Relaxed structures from a DFT study of a free-standing (001) film of 6 cation layers cut from monoclinic (P21/c) ZrO2; with 1 × (3 O replaced by 2 N) on each face per 27 Å² cell

They can include metastable forms, forms that only their symmetry keeps from distorting, and reference structures, such as a clean host or a free molecule. Many lattices were held, and may come from another functional. Learned potentials proposed many of the starting structures, and made any amorphous part.

A film (4 N, 18 O and 12 Zr atoms), relaxed in r2SCAN+rVV10:
34
Lattice="5.1297 0 0 0 5.2336 0 0 0 29" pbc="T T F"
O 3.753 3.751 6.977
O 1.23 1.143 7.632
Zr 4.969 2.567 8.108
Zr 2.596 4.937 8.144
N 3.774 1.172 9.234
N 1.241 3.724 9.27
O 3.868 3.781 9.467
Zr 2.555 2.505 10.416
Zr 4.814 5.071 10.705
O 1.326 1.003 11.079
O 3.28 3.918 11.844
O 3.743 1.309 12.029
O 0.617 4.109 12.422
Zr 2.169 0.193 12.968
Zr 4.414 2.843 13.391
O 0.883 1.562 13.819
O 2.854 3.954 14.388
O 3.289 1.281 14.612
O 0.13 3.673 15.182
Zr 1.728 2.393 15.609
Zr 3.974 5.043 16.032
O 0.396 1.127 16.578
O 2.4 3.926 16.971
O 2.863 1.317 17.156
O 4.817 4.232 17.921
Zr 1.329 0.163 18.294
Zr 3.589 2.73 18.585
O 2.273 1.455 19.533
N 4.9 1.512 19.731
N 2.368 4.064 19.766
Zr 3.544 0.299 20.856
Zr 1.173 2.669 20.891
O 4.911 4.093 21.367
O 2.387 1.484 22.023

A film (4 N, 18 O and 12 Zr atoms), relaxed in r2SCAN+rVV10:
34
Lattice="5.1297 0 0 0 5.2336 0 0 0 29" pbc="T T F"
O 3.782 3.737 6.981
O 1.26 1.126 7.635
Zr 4.996 2.55 8.112
Zr 2.624 4.921 8.15
N 3.804 1.155 9.238
N 1.268 3.704 9.273
O 3.895 3.763 9.472
Zr 2.579 2.485 10.417
Zr 4.842 5.053 10.708
O 1.36 0.976 11.068
O 3.303 3.893 11.85
O 3.771 1.284 12.039
O 0.637 4.105 12.431
Zr 2.197 0.174 12.975
Zr 4.441 2.821 13.39
O 0.937 1.576 13.783
O 2.882 3.943 14.401
O 3.321 1.268 14.643
O 0.157 3.641 15.176
Zr 1.764 2.379 15.606
Zr 4.016 4.999 16.042
O 0.476 1.038 16.474
O 2.432 3.893 17.005
O 2.884 1.334 17.244
O 4.833 4.203 17.877
Zr 1.357 0.229 18.278
Zr 3.496 2.82 18.653
N 5.024 1.388 19.317
O 2.052 4.031 19.67
N 2.43 1.402 19.915
O 4.438 3.657 20.546
Zr 3.92 0.316 20.7
Zr 0.926 2.451 20.746
O 5.083 1.223 22.019

A film (4 N, 18 O and 12 Zr atoms), relaxed in r2SCAN+rVV10:
34
Lattice="5.1297 0 0 0 5.2336 0 0 0 29.3" pbc="T T F"
O 4.043 3.485 7.025
O 1.438 0.808 7.779
Zr 0.071 2.346 8.209
Zr 2.962 4.725 8.202
O 1.679 3.371 9.102
N 3.953 1.033 9.312
N 4.28 3.635 9.635
Zr 2.861 2.397 10.488
Zr 4.835 5.069 10.934
O 1.466 0.875 11.121
O 3.271 3.881 12.017
O 3.806 1.302 12.159
O 0.609 4.141 12.662
Zr 2.19 0.177 13.096
Zr 4.415 2.842 13.572
O 0.922 1.589 13.911
O 2.845 3.948 14.566
O 3.31 1.255 14.733
O 0.104 3.615 15.388
Zr 1.741 2.363 15.728
Zr 3.966 5.028 16.204
O 0.417 1.064 16.638
O 2.35 3.903 17.141
O 2.885 1.323 17.283
O 4.691 4.33 18.179
Zr 1.321 0.137 18.367
Zr 3.296 2.808 18.81
N 1.878 1.571 19.666
N 2.206 4.173 19.988
O 4.48 1.836 20.197
Zr 3.197 0.483 21.098
Zr 0.959 2.863 21.091
O 4.722 4.4 21.522
O 2.117 1.724 22.275
